Relaxed crystal structures

Hg7Cd24ZnSe32 (P-43m), relaxed in r2SCAN+rVV10:
{"group": "P-43m", "cell": {"a": 12.193}, "sites": [["Hg", "1a", 0, 0, 0], ["Hg", "3c", 0, 0.5, 0.5], ["Hg", "3d", 0.5, 0, 0], ["Cd", "12i", 0.2502, 0.2502, 0.0003], ["Cd", "12i", 0.2532, 0.2532, 0.4992], ["Zn", "1b", 0.5, 0.5, 0.5], ["Se", "4e", 0.383, 0.383, 0.383], ["Se", "4e", 0.8741, 0.8741, 0.8741], ["Se", "12i", 0.1273, 0.1273, 0.3752], ["Se", "12i", 0.3743, 0.3743, 0.8739]]}

Hg7Cd24InSe32 (P-43m), relaxed in r2SCAN+rVV10:
{"group": "P-43m", "cell": {"a": 12.247}, "sites": [["Hg", "1a", 0, 0, 0], ["Hg", "3c", 0, 0.5, 0.5], ["Hg", "3d", 0.5, 0, 0], ["Cd", "12i", 0.2486, 0.2486, 0.498], ["Cd", "12i", 0.2497, 0.2497, 0.9999], ["In", "1b", 0.5, 0.5, 0.5], ["Se", "4e", 0.1259, 0.1259, 0.1259], ["Se", "4e", 0.6236, 0.6236, 0.6236], ["Se", "12i", 0.1264, 0.1264, 0.6259], ["Se", "12i", 0.3742, 0.3742, 0.1255]]}

PbHg7Cd24Se32 (P-43m), relaxed in r2SCAN+rVV10:
{"group": "P-43m", "cell": {"a": 12.266}, "sites": [["Pb", "1a", 0, 0, 0], ["Hg", "1b", 0.5, 0.5, 0.5], ["Hg", "3c", 0, 0.5, 0.5], ["Hg", "3d", 0.5, 0, 0], ["Cd", "12i", 0.2502, 0.2502, 0.4998], ["Cd", "12i", 0.2537, 0.2537, 0.0004], ["Se", "4e", 0.3743, 0.3743, 0.3743], ["Se", "4e", 0.8637, 0.8637, 0.8637], ["Se", "12i", 0.1259, 0.1259, 0.3743], ["Se", "12i", 0.376, 0.376, 0.873]]}

CuHg7Cd24Se32 (P-43m), relaxed in r2SCAN+rVV10:
{"group": "P-43m", "cell": {"a": 12.184}, "sites": [["Cu", "1a", 0, 0, 0], ["Hg", "1b", 0.5, 0.5, 0.5], ["Hg", "3c", 0, 0.5, 0.5], ["Hg", "3d", 0.5, 0, 0], ["Cd", "12i", 0.2454, 0.2454, 0.0023], ["Cd", "12i", 0.2495, 0.2495, 0.4999], ["Se", "4e", 0.1148, 0.1148, 0.1148], ["Se", "4e", 0.626, 0.626, 0.626], ["Se", "12i", 0.1256, 0.1256, 0.6267], ["Se", "12i", 0.3726, 0.3726, 0.1247]]}

Hg7Cd24GeSe32 (P-43m), no spin, relaxed in r2SCAN+rVV10:
{"group": "P-43m", "cell": {"a": 12.236}, "sites": [["Ge", "1a", 0, 0, 0], ["Hg", "1b", 0.5, 0.5, 0.5], ["Hg", "3c", 0, 0.5, 0.5], ["Hg", "3d", 0.5, 0, 0], ["Cd", "12i", 0.25, 0.25, 0.4999], ["Cd", "12i", 0.2509, 0.2509, -0.0002], ["Se", "4e", 0.3742, 0.3742, 0.3742], ["Se", "4e", 0.8734, 0.8734, 0.8734], ["Se", "12i", 0.1257, 0.1257, 0.3741], ["Se", "12i", 0.3746, 0.3746, 0.8738]]}

Hg7Cd24SnSe32 (P-43m), relaxed in r2SCAN+rVV10:
{"group": "P-43m", "cell": {"a": 12.262}, "sites": [["Hg", "1a", 0, 0, 0], ["Hg", "3c", 0, 0.5, 0.5], ["Hg", "3d", 0.5, 0, 0], ["Cd", "12i", 0.2468, 0.2468, 0.4999], ["Cd", "12i", 0.2498, 0.2498, 0.0002], ["Sn", "1b", 0.5, 0.5, 0.5], ["Se", "4e", 0.1257, 0.1257, 0.1257], ["Se", "4e", 0.6339, 0.6339, 0.6339], ["Se", "12i", 0.1242, 0.1242, 0.6269], ["Se", "12i", 0.3741, 0.3741, 0.1258]]}

MgHg7Cd24Se32 (P-43m), relaxed in r2SCAN+rVV10:
{"group": "P-43m", "cell": {"a": 12.211}, "sites": [["Mg", "1a", 0, 0, 0], ["Hg", "1b", 0.5, 0.5, 0.5], ["Hg", "3c", 0, 0.5, 0.5], ["Hg", "3d", 0.5, 0, 0], ["Cd", "12i", 0.2487, 0.2487, 0.0009], ["Cd", "12i", 0.2498, 0.2498, 0.5], ["Se", "4e", 0.1214, 0.1214, 0.1214], ["Se", "4e", 0.6259, 0.6259, 0.6259], ["Se", "12i", 0.1257, 0.1257, 0.6261], ["Se", "12i", 0.3736, 0.3736, 0.1255]]}

Hg7Cd24GaSe32 (P-43m), relaxed in r2SCAN+rVV10:
{"group": "P-43m", "cell": {"a": 12.219}, "sites": [["Hg", "1a", 0, 0, 0], ["Hg", "3c", 0, 0.5, 0.5], ["Hg", "3d", 0.5, 0, 0], ["Cd", "12i", 0.2498, 0.2498, 0.0006], ["Cd", "12i", 0.2515, 0.2515, 0.5017], ["Ga", "1b", 0.5, 0.5, 0.5], ["Se", "4e", 0.3842, 0.3842, 0.3842], ["Se", "4e", 0.874, 0.874, 0.874], ["Se", "12i", 0.1278, 0.1278, 0.3751], ["Se", "12i", 0.3743, 0.3743, 0.8744]]}

AgHg7Cd24Se32 (P-43m), relaxed in r2SCAN+rVV10:
{"group": "P-43m", "cell": {"a": 12.21}, "sites": [["Ag", "1a", 0, 0, 0], ["Hg", "1b", 0.5, 0.5, 0.5], ["Hg", "3c", 0, 0.5, 0.5], ["Hg", "3d", 0.5, 0, 0], ["Cd", "12i", 0.2482, 0.2482, 0.002], ["Cd", "12i", 0.2496, 0.2496, 0.5001], ["Se", "4e", 0.1236, 0.1236, 0.1236], ["Se", "4e", 0.6258, 0.6258, 0.6258], ["Se", "12i", 0.1257, 0.1257, 0.6264], ["Se", "12i", 0.3742, 0.3742, 0.1257]]}
